Relaxed structures: Ca2Au3Ga

In Ca2Au3Ga, every Au atom was replaced by Li, Cu or Ag. Each began in the structure of Ca2Au3Ga, and the atoms and the lattice relaxed within its symmetry.

Ca2Au3Ga (Cm), relaxed in r2SCAN (our DFT code):
{"group": "Cm", "cell": {"a": 10.643, "b": 4.557, "c": 7.199, "beta": 131.5}, "sites": [["Au", "2a", 0.093, 0.5, 0.8076], ["Au", "2a", 0.1348, 0.5, 0.4279], ["Au", "2a", 0.2967, 0, 0.9873], ["Ca", "2a", 0.0044, 0, 0.0035], ["Ca", "2a", 0.4083, 0.5, 0.3981], ["Ga", "2a", 0.2822, 0, 0.599]]}

Ca2Au3Ga (Cm), relaxed in PBEsol (our DFT code):
{"group": "Cm", "cell": {"a": 10.538, "b": 4.533, "c": 7.092, "beta": 131.33}, "sites": [["Au", "2a", 0.0943, 0.5, 0.8053], ["Au", "2a", 0.1331, 0.5, 0.4294], ["Au", "2a", 0.2969, 0, 0.9886], ["Ca", "2a", 0.0055, 0, 0.0042], ["Ca", "2a", 0.4063, 0.5, 0.3961], ["Ga", "2a", 0.2834, 0, 0.5998]]}

Ca2Au3Ga (Cm), relaxed in BEEF-vdW (VASP):
{"group": "Cm", "cell": {"a": 10.942, "b": 4.646, "c": 7.303, "beta": 131.28}, "sites": [["Au", "2a", 0.0916, 0.5, 0.8127], ["Au", "2a", 0.1364, 0.5, 0.4215], ["Au", "2a", 0.2963, 0, 0.9918], ["Ca", "2a", 0.0003, 0, 0], ["Ca", "2a", 0.4131, 0.5, 0.4026], ["Ga", "2a", 0.2816, 0, 0.5949]]}

Ca2Au3Ga (Cm), relaxed in HSE06 (our DFT code):
{"group": "Cm", "cell": {"a": 10.671, "b": 4.591, "c": 7.245, "beta": 131.38}, "sites": [["Au", "2a", 0.0937, 0.5, 0.8059], ["Au", "2a", 0.1343, 0.5, 0.4295], ["Au", "2a", 0.2974, 0, 0.9882], ["Ca", "2a", 0.0045, 0, 0.0035], ["Ca", "2a", 0.4077, 0.5, 0.3978], ["Ga", "2a", 0.2818, 0, 0.5985]]}

Ca2Li3Ga (Cm), relaxed in PBEsol (our DFT code):
{"group": "Cm", "cell": {"a": 10.703, "b": 4.9, "c": 7.576, "beta": 133.48}, "sites": [["Ca", "2a", 0.0134, 0, 0.0106], ["Ca", "2a", 0.3962, 0.5, 0.4068], ["Ga", "2a", 0.2743, 0, 0.5802], ["Li", "2a", 0.1005, 0.5, 0.8029], ["Li", "2a", 0.1315, 0.5, 0.4644], ["Li", "2a", 0.3035, 0, 0.9585]]}

Ca2Li3Ga (Cm), relaxed in BEEF-vdW (VASP):
{"group": "Cm", "cell": {"a": 10.872, "b": 4.952, "c": 7.688, "beta": 133.59}, "sites": [["Ca", "2a", 0.0121, 0, 0.0098], ["Ca", "2a", 0.3965, 0.5, 0.4046], ["Ga", "2a", 0.2766, 0, 0.5848], ["Li", "2a", 0.1019, 0.5, 0.8026], ["Li", "2a", 0.131, 0.5, 0.4624], ["Li", "2a", 0.3012, 0, 0.9591]]}

Ca2Li3Ga (Cm), relaxed in HSE06 (our DFT code):
{"group": "Cm", "cell": {"a": 10.893, "b": 4.965, "c": 7.712, "beta": 133.59}, "sites": [["Ca", "2a", 0.0119, 0, 0.0093], ["Ca", "2a", 0.3969, 0.5, 0.4064], ["Ga", "2a", 0.2748, 0, 0.5818], ["Li", "2a", 0.0989, 0.5, 0.802], ["Li", "2a", 0.1347, 0.5, 0.4674], ["Li", "2a", 0.3022, 0, 0.9565]]}

Ca2Cu3Ga (Cm), relaxed in PBEsol (our DFT code):
{"group": "Cm", "cell": {"a": 9.897, "b": 4.346, "c": 7.025, "beta": 133.16}, "sites": [["Ca", "2a", 0.0096, 0, 0.0094], ["Ca", "2a", 0.3969, 0.5, 0.396], ["Cu", "2a", 0.115, 0.5, 0.4332], ["Cu", "2a", 0.117, 0.5, 0.8005], ["Cu", "2a", 0.2952, 0, 0.9781], ["Ga", "2a", 0.2856, 0, 0.6063]]}

Ca2Cu3Ga (Cm), relaxed in BEEF-vdW (VASP):
{"group": "Cm", "cell": {"a": 10.248, "b": 4.457, "c": 7.215, "beta": 132.97}, "sites": [["Ca", "2a", 0.0048, 0, 0.0052], ["Ca", "2a", 0.4022, 0.5, 0.4008], ["Cu", "2a", 0.116, 0.5, 0.8077], ["Cu", "2a", 0.1182, 0.5, 0.4298], ["Cu", "2a", 0.2934, 0, 0.9797], ["Ga", "2a", 0.2848, 0, 0.6002]]}

Ca2Cu3Ga (Cm), relaxed in HSE06 (our DFT code):
{"group": "Cm", "cell": {"a": 10.189, "b": 4.417, "c": 7.246, "beta": 133.22}, "sites": [["Ca", "2a", 0.0076, 0, 0.008], ["Ca", "2a", 0.3999, 0.5, 0.3996], ["Cu", "2a", 0.1155, 0.5, 0.8041], ["Cu", "2a", 0.1183, 0.5, 0.4346], ["Cu", "2a", 0.2943, 0, 0.975], ["Ga", "2a", 0.2837, 0, 0.6022]]}

Ca2Ag3Ga (Cm), relaxed in PBEsol (our DFT code):
{"group": "Cm", "cell": {"a": 10.54, "b": 4.641, "c": 7.224, "beta": 132.26}, "sites": [["Ag", "2a", 0.1039, 0.5, 0.8084], ["Ag", "2a", 0.1287, 0.5, 0.4378], ["Ag", "2a", 0.2948, 0, 0.9793], ["Ca", "2a", 0.0051, 0, 0.0045], ["Ca", "2a", 0.4044, 0.5, 0.4001], ["Ga", "2a", 0.2826, 0, 0.5933]]}

Ca2Ag3Ga (Cm), relaxed in BEEF-vdW (VASP):
{"group": "Cm", "cell": {"a": 10.928, "b": 4.78, "c": 7.428, "beta": 132.02}, "sites": [["Ag", "2a", 0.104, 0.5, 0.8149], ["Ag", "2a", 0.1299, 0.5, 0.4326], ["Ag", "2a", 0.294, 0, 0.9835], ["Ca", "2a", 0.0002, 0, 0.0002], ["Ca", "2a", 0.4095, 0.5, 0.4055], ["Ga", "2a", 0.2818, 0, 0.5867]]}

Ca2Ag3Ga (Cm), relaxed in HSE06 (our DFT code):
{"group": "Cm", "cell": {"a": 10.736, "b": 4.738, "c": 7.395, "beta": 132.21}, "sites": [["Ag", "2a", 0.1037, 0.5, 0.8098], ["Ag", "2a", 0.1299, 0.5, 0.439], ["Ag", "2a", 0.2953, 0, 0.9789], ["Ca", "2a", 0.0038, 0, 0.0032], ["Ca", "2a", 0.4056, 0.5, 0.4021], ["Ga", "2a", 0.281, 0, 0.5904]]}

Ca2Li3Ga (Cm), held on the lattice of Ca2Au3Ga, relaxed in r2SCAN (our DFT code):
{"group": "Cm", "cell": {"a": 10.648, "b": 4.556, "c": 7.202, "beta": 131.53}, "sites": [["Ca", "2a", 0.0116, 0, 0.0119], ["Ca", "2a", 0.3926, 0.5, 0.4005], ["Ga", "2a", 0.2819, 0, 0.5854], ["Li", "2a", 0.0997, 0.5, 0.7985], ["Li", "2a", 0.1354, 0.5, 0.4676], ["Li", "2a", 0.2981, 0, 0.9594]]}

Ca2Li3Ga (Cm), held on the lattice of Ca2Au3Ga, relaxed in PBEsol (our DFT code):
{"group": "Cm", "cell": {"a": 10.538, "b": 4.533, "c": 7.092, "beta": 131.33}, "sites": [["Ca", "2a", 0.0114, 0, 0.0108], ["Ca", "2a", 0.3929, 0.5, 0.401], ["Ga", "2a", 0.2817, 0, 0.5859], ["Li", "2a", 0.1025, 0.5, 0.7995], ["Li", "2a", 0.1323, 0.5, 0.4619], ["Li", "2a", 0.2986, 0, 0.9643]]}

Ca2Li3Ga (Cm), held on the lattice of Ca2Au3Ga, relaxed in BEEF-vdW (VASP):
{"group": "Cm", "cell": {"a": 10.945, "b": 4.647, "c": 7.305, "beta": 131.3}, "sites": [["Ca", "2a", 0.0106, 0, 0.0121], ["Ca", "2a", 0.3939, 0.5, 0.3989], ["Ga", "2a", 0.2853, 0, 0.5872], ["Li", "2a", 0.1006, 0.5, 0.8008], ["Li", "2a", 0.1364, 0.5, 0.4665], ["Li", "2a", 0.2926, 0, 0.9579]]}

Ca2Li3Ga (Cm), held on the lattice of Ca2Au3Ga, relaxed in HSE06 (our DFT code):
{"group": "Cm", "cell": {"a": 10.672, "b": 4.591, "c": 7.245, "beta": 131.38}, "sites": [["Ca", "2a", 0.0104, 0, 0.0097], ["Ca", "2a", 0.3931, 0.5, 0.4008], ["Ga", "2a", 0.28, 0, 0.5853], ["Li", "2a", 0.1007, 0.5, 0.798], ["Li", "2a", 0.1367, 0.5, 0.4681], ["Li", "2a", 0.2985, 0, 0.9615]]}
